Relaxed structures: P21/c TaON(100) on Pca21 HfO2(100)

1 cell of TaON(100) on 1 of HfO2(100), with [001] along [010]; the film is strained by +0.1% and −3.1% in the plane and +1.0% along its normal. The learned potential PET-MAD placed the film on the substrate, for up to three pairs of terminations. DFT then relaxed up to 6 Å on each side of the interface, with the rest of the substrate held and the rest of the film rigid, and the same atoms of each slab alone.

The interface (14 Hf, 16 N, 44 O and 16 Ta atoms), relaxed in r2SCAN+rVV10:
90
Lattice="5.0147 0 0 0 5.0371 0 0 0 51.2" pbc="T T F"
O 0.015 3.817 6.84
O 2.463 1.127 7.026
Hf 1.203 2.534 7.774
Hf 3.792 4.989 7.956
O 2.72 3.434 8.643
O 0.083 1.286 8.891
O 0.11 3.794 9.43
O 2.738 0.844 9.768
Hf 3.818 2.518 10.365
Hf 1.179 5.009 10.69
O 2.18 3.27 11.261
O 4.831 1.26 11.682
O 4.823 3.772 11.989
O 2.146 0.694 12.476
Hf 1.165 2.522 12.995
Hf 3.849 0.003 13.336
O 2.869 3.213 13.854
O 0.203 1.261 14.391
O 0.203 3.779 14.55
O 2.869 0.694 15.088
Hf 3.849 2.522 15.606
Hf 1.165 0.003 15.947
O 2.146 3.213 16.465
O 4.812 1.261 17.003
O 4.812 3.779 17.162
O 2.146 0.694 17.699
Hf 1.165 2.522 18.217
Hf 3.849 0.003 18.558
O 2.869 3.213 19.077
O 0.203 1.26 19.605
O 0.204 3.776 19.796
O 2.867 0.704 20.305
Hf 3.842 2.528 20.837
Hf 1.175 0.014 21.179
O 2.166 3.228 21.747
O 4.836 1.296 22.2
O 4.797 3.801 22.435
O 2.167 0.679 22.894
Hf 1.155 2.524 23.487
Hf 3.867 0.039 23.763
O 2.91 2.784 24.474
O 0.266 1.187 24.71
O 0.195 3.805 25.143
O 2.769 5.013 25.474
Ta 0.899 0.324 26.402
Ta 3.385 3.224 26.365
N 2.13 1.824 27.149
N 4.654 1.781 27.162
N 2.135 4.228 27.708
N 4.645 4.362 27.653
Ta 3.376 0.745 28.431
Ta 0.863 2.839 28.458
O 1.647 1.335 29.55
O 4.146 2.241 29.559
O 0.917 3.869 30.216
O 3.43 4.763 30.206
Ta 1.691 0.308 31.324
Ta 4.195 3.287 31.322
N 0.484 1.775 32.074
N 2.991 1.833 32.073
N 0.378 4.346 32.623
N 2.887 4.289 32.623
Ta 4.185 0.772 33.374
Ta 1.682 2.831 33.375
O 2.493 1.391 34.499
O 4.997 2.219 34.497
O 1.683 3.898 35.139
O 4.184 4.733 35.135
Ta 2.489 0.308 36.262
Ta 4.993 3.287 36.259
N 1.282 1.775 37.011
N 3.789 1.833 37.01
N 1.176 4.346 37.561
N 3.685 4.289 37.56
Ta 4.983 0.772 38.312
Ta 2.48 2.831 38.313
O 3.28 1.365 39.413
O 0.771 2.24 39.412
O 2.479 3.904 40.09
O 4.985 4.737 40.088
Ta 3.297 0.266 41.213
Ta 0.791 3.335 41.21
N 2.078 1.767 41.845
N 4.584 1.838 41.846
N 1.996 4.333 42.581
N 4.504 4.308 42.582
Ta 0.774 0.888 43.193
Ta 3.281 2.714 43.195
O 4.42 1.677 44.348
O 1.911 1.929 44.347

The strained slab of P21/c TaON(100) alone (16 N, 16 O and 16 Ta atoms), relaxed in r2SCAN+rVV10:
48
Lattice="5.0147 0 0 0 5.0371 0 0 0 33.6" pbc="T T F"
O 4.816 4.124 7.295
O 2.309 4.568 7.295
Ta 0.832 0.217 8.429
Ta 3.339 3.438 8.429
N 4.639 1.788 9.043
N 2.132 1.866 9.043
N 2.059 4.32 9.78
N 4.567 4.371 9.781
Ta 3.352 0.832 10.415
Ta 0.845 2.822 10.415
O 1.644 1.404 11.531
O 4.151 2.251 11.53
O 0.879 3.903 12.2
O 3.385 4.79 12.2
Ta 1.668 0.336 13.307
Ta 4.171 3.315 13.304
N 0.461 1.803 14.056
N 2.968 1.861 14.056
N 2.863 4.317 14.605
N 0.354 4.374 14.606
Ta 4.161 0.8 15.357
Ta 1.659 2.859 15.358
O 2.469 1.419 16.482
O 4.973 2.247 16.48
O 1.66 3.926 17.122
O 4.16 4.76 17.118
Ta 2.466 0.336 18.244
Ta 4.969 3.315 18.242
N 1.259 1.803 18.994
N 3.765 1.861 18.993
N 3.661 4.317 19.543
N 1.152 4.374 19.544
Ta 4.959 0.8 20.294
Ta 2.457 2.859 20.296
O 3.256 1.393 21.395
O 0.747 2.267 21.395
O 2.455 3.932 22.072
O 4.961 4.765 22.071
Ta 3.274 0.294 23.195
Ta 0.767 3.363 23.192
N 2.054 1.795 23.828
N 4.561 1.865 23.829
N 4.481 4.335 24.564
N 1.973 4.361 24.564
Ta 0.751 0.916 25.175
Ta 3.257 2.741 25.178
O 4.396 1.705 26.33
O 1.888 1.957 26.33
